Relaxed structures from a DFT study of CHCHCHC adsorbed on Cu(111)

They can include metastable forms and reference structures, such as a clean host or a free molecule. Learned potentials proposed many of the starting structures, and made any amorphous part.

A slab (C4Cu64H3), relaxed in rev-vdW-DF2 with the first 32 atoms held:
71
Lattice="10.2041 0 0 -5.102 8.837 0 0 0 22.5" pbc="T T F"
Cu 1.276 0.736 6
Cu 3.826 0.736 6
Cu 6.378 0.736 6
Cu 8.929 0.736 6
Cu 0 2.946 6
Cu 2.551 2.946 6
Cu 5.102 2.946 6
Cu 7.653 2.946 6
Cu -1.276 5.155 6
Cu 1.275 5.155 6
Cu 3.826 5.155 6
Cu 6.378 5.155 6
Cu -2.551 7.364 6
Cu 0 7.364 6
Cu 2.551 7.364 6
Cu 5.102 7.364 6
Cu 0 0 8.083
Cu 2.551 0 8.083
Cu 5.102 0 8.083
Cu 7.653 0 8.083
Cu -1.276 2.209 8.083
Cu 1.275 2.209 8.083
Cu 3.826 2.209 8.083
Cu 6.378 2.209 8.083
Cu -2.551 4.418 8.083
Cu 0 4.418 8.083
Cu 2.551 4.418 8.083
Cu 5.102 4.418 8.083
Cu -3.827 6.628 8.083
Cu -1.276 6.628 8.083
Cu 1.276 6.628 8.083
Cu 3.826 6.628 8.083
Cu -0.024 1.475 10.144
Cu 5.074 1.494 10.147
Cu 7.628 1.489 10.144
Cu -1.31 3.705 10.136
Cu 1.26 3.697 10.147
Cu 6.341 3.706 10.146
Cu -0.032 5.901 10.143
Cu 5.08 5.911 10.136
Cu -1.307 8.11 10.147
Cu 3.803 8.104 10.134
Cu 2.511 1.487 10.156
Cu 3.772 3.683 10.187
Cu -2.556 5.891 10.182
Cu 2.513 5.905 10.161
Cu -3.857 8.144 10.186
Cu 1.25 8.112 10.155
Cu -0.078 2.927 12.134
Cu 3.823 0.748 12.182
Cu 8.869 0.732 12.184
Cu 6.345 0.759 12.217
Cu 5.07 2.972 12.219
Cu 7.582 2.954 12.191
Cu 1.274 5.22 12.245
Cu 3.808 5.179 12.198
Cu 6.339 5.179 12.217
Cu -2.591 7.383 12.206
Cu -0.034 7.411 12.202
Cu 2.528 7.392 12.202
Cu 5.068 7.388 12.212
Cu 2.525 2.923 12.337
Cu 1.221 0.787 12.369
Cu -1.317 5.193 12.373
C 0.035 4.352 13.47
C 1.852 1.871 13.989
H 2.505 1.135 14.484
C 0.433 3.87 14.693
C 1.297 2.746 14.916
H 0.062 4.38 15.595
H 1.555 2.579 15.97

A slab (C4Cu64H3), relaxed in rev-vdW-DF2 with the first 32 atoms held:
71
Lattice="10.2041 0 0 -5.102 8.837 0 0 0 22.5" pbc="T T F"
Cu 1.276 0.736 6
Cu 3.826 0.736 6
Cu 6.378 0.736 6
Cu 8.929 0.736 6
Cu 0 2.946 6
Cu 2.551 2.946 6
Cu 5.102 2.946 6
Cu 7.653 2.946 6
Cu -1.276 5.155 6
Cu 1.275 5.155 6
Cu 3.826 5.155 6
Cu 6.378 5.155 6
Cu -2.551 7.364 6
Cu 0 7.364 6
Cu 2.551 7.364 6
Cu 5.102 7.364 6
Cu 0 0 8.083
Cu 2.551 0 8.083
Cu 5.102 0 8.083
Cu 7.653 0 8.083
Cu -1.276 2.209 8.083
Cu 1.275 2.209 8.083
Cu 3.826 2.209 8.083
Cu 6.378 2.209 8.083
Cu -2.551 4.418 8.083
Cu 0 4.418 8.083
Cu 2.551 4.418 8.083
Cu 5.102 4.418 8.083
Cu -3.827 6.628 8.083
Cu -1.276 6.628 8.083
Cu 1.276 6.628 8.083
Cu 3.826 6.628 8.083
Cu -0.024 1.497 10.149
Cu 5.062 1.488 10.145
Cu 7.629 1.495 10.127
Cu 1.238 3.702 10.145
Cu 6.357 3.695 10.148
Cu 2.515 5.893 10.14
Cu -3.855 8.119 10.147
Cu 1.238 8.098 10.137
Cu 3.794 8.118 10.147
Cu 2.549 1.467 10.185
Cu -1.33 3.688 10.18
Cu 3.812 3.688 10.164
Cu -2.575 5.904 10.153
Cu -0.035 5.933 10.183
Cu 5.072 5.901 10.152
Cu -1.295 8.11 10.162
Cu 6.368 0.708 12.118
Cu 1.228 0.766 12.214
Cu 8.918 0.751 12.197
Cu -0.04 2.973 12.219
Cu 2.495 2.971 12.197
Cu -1.313 5.176 12.202
Cu 1.229 5.184 12.22
Cu 3.779 5.178 12.207
Cu 6.341 5.207 12.203
Cu -2.623 7.379 12.178
Cu 2.532 7.358 12.183
Cu 5.058 7.388 12.212
Cu 3.778 0.716 12.344
Cu 5.043 3.007 12.262
Cu 7.626 2.998 12.367
Cu -0.033 7.409 12.375
C 6.308 2.11 13.465
C -0.658 8.525 13.997
H -1.301 7.779 14.487
C 5.901 1.659 14.694
C 5.025 0.541 14.924
H 6.273 2.175 15.591
H 4.782 0.366 15.981

A slab (C4Cu64H3), relaxed in rev-vdW-DF2 with the first 32 atoms held:
71
Lattice="10.2041 0 0 -5.102 8.837 0 0 0 22.5" pbc="T T F"
Cu 1.276 0.736 6
Cu 3.826 0.736 6
Cu 6.378 0.736 6
Cu 8.929 0.736 6
Cu 0 2.946 6
Cu 2.551 2.946 6
Cu 5.102 2.946 6
Cu 7.653 2.946 6
Cu -1.276 5.155 6
Cu 1.275 5.155 6
Cu 3.826 5.155 6
Cu 6.378 5.155 6
Cu -2.551 7.364 6
Cu 0 7.364 6
Cu 2.551 7.364 6
Cu 5.102 7.364 6
Cu 0 0 8.083
Cu 2.551 0 8.083
Cu 5.102 0 8.083
Cu 7.653 0 8.083
Cu -1.276 2.209 8.083
Cu 1.275 2.209 8.083
Cu 3.826 2.209 8.083
Cu 6.378 2.209 8.083
Cu -2.551 4.418 8.083
Cu 0 4.418 8.083
Cu 2.551 4.418 8.083
Cu 5.102 4.418 8.083
Cu -3.827 6.628 8.083
Cu -1.276 6.628 8.083
Cu 1.276 6.628 8.083
Cu 3.826 6.628 8.083
Cu -0.023 1.496 10.127
Cu 2.527 1.498 10.149
Cu 7.614 1.488 10.145
Cu -1.295 3.696 10.147
Cu 3.79 3.702 10.145
Cu 5.067 5.894 10.139
Cu -3.858 8.119 10.147
Cu -1.303 8.12 10.148
Cu 3.79 8.098 10.137
Cu 5.101 1.468 10.186
Cu 1.222 3.689 10.179
Cu 6.364 3.689 10.164
Cu -2.581 5.901 10.152
Cu -0.023 5.904 10.153
Cu 2.517 5.934 10.183
Cu 1.257 8.11 10.162
Cu 8.92 0.709 12.118
Cu 1.266 0.752 12.196
Cu 3.781 0.766 12.214
Cu 2.513 2.974 12.218
Cu 5.048 2.972 12.197
Cu -1.311 5.208 12.203
Cu 1.24 5.177 12.202
Cu 3.781 5.184 12.219
Cu 6.331 5.179 12.207
Cu -2.594 7.389 12.212
Cu -0.071 7.38 12.178
Cu 5.084 7.359 12.183
Cu 6.331 0.716 12.347
Cu 7.596 3.007 12.261
Cu -0.025 2.999 12.366
Cu 2.52 7.409 12.375
C 8.862 2.113 13.464
C 1.904 8.525 13.999
H 1.26 7.779 14.489
C 8.464 1.658 14.694
C 7.588 0.54 14.925
H 8.845 2.168 15.59
H 7.349 0.365 15.983

A slab (C4Cu64H3), relaxed in rev-vdW-DF2 with the first 32 atoms held:
71
Lattice="10.2041 0 0 -5.102 8.837 0 0 0 22.5" pbc="T T F"
Cu 1.276 0.736 6
Cu 3.826 0.736 6
Cu 6.378 0.736 6
Cu 8.929 0.736 6
Cu 0 2.946 6
Cu 2.551 2.946 6
Cu 5.102 2.946 6
Cu 7.653 2.946 6
Cu -1.276 5.155 6
Cu 1.275 5.155 6
Cu 3.826 5.155 6
Cu 6.378 5.155 6
Cu -2.551 7.364 6
Cu 0 7.364 6
Cu 2.551 7.364 6
Cu 5.102 7.364 6
Cu 0 0 8.083
Cu 2.551 0 8.083
Cu 5.102 0 8.083
Cu 7.653 0 8.083
Cu -1.276 2.209 8.083
Cu 1.275 2.209 8.083
Cu 3.826 2.209 8.083
Cu 6.378 2.209 8.083
Cu -2.551 4.418 8.083
Cu 0 4.418 8.083
Cu 2.551 4.418 8.083
Cu 5.102 4.418 8.083
Cu -3.827 6.628 8.083
Cu -1.276 6.628 8.083
Cu 1.276 6.628 8.083
Cu 3.826 6.628 8.083
Cu -0.025 1.476 10.128
Cu -1.305 3.703 10.114
Cu 1.26 3.702 10.133
Cu 5.073 5.902 10.141
Cu -3.851 8.11 10.13
Cu -1.302 8.126 10.15
Cu 1.248 8.122 10.144
Cu 3.793 8.116 10.138
Cu 2.522 1.522 10.191
Cu 5.074 1.49 10.151
Cu 7.624 1.514 10.183
Cu 3.79 3.696 10.167
Cu 6.374 3.693 10.177
Cu -2.563 5.907 10.152
Cu -0.014 5.891 10.204
Cu 2.505 5.905 10.151
Cu -0.025 2.913 12.113
Cu 1.246 0.724 12.188
Cu 8.886 0.718 12.198
Cu 3.787 0.774 12.227
Cu 6.336 0.765 12.215
Cu 5.077 2.962 12.206
Cu 3.809 5.207 12.182
Cu 6.309 5.2 12.209
Cu -2.587 7.399 12.205
Cu -0.036 7.407 12.208
Cu 2.503 7.399 12.197
Cu 5.065 7.392 12.204
Cu -1.34 5.217 12.26
Cu 1.278 5.167 12.334
Cu 2.487 2.978 12.383
Cu 7.602 2.969 12.404
C -1.162 3.718 13.484
C 1.899 4.153 13.991
H 2.851 4.399 14.484
C -0.513 3.71 14.693
C 0.88 3.985 14.92
H -1.105 3.472 15.588
H 1.153 4.073 15.98
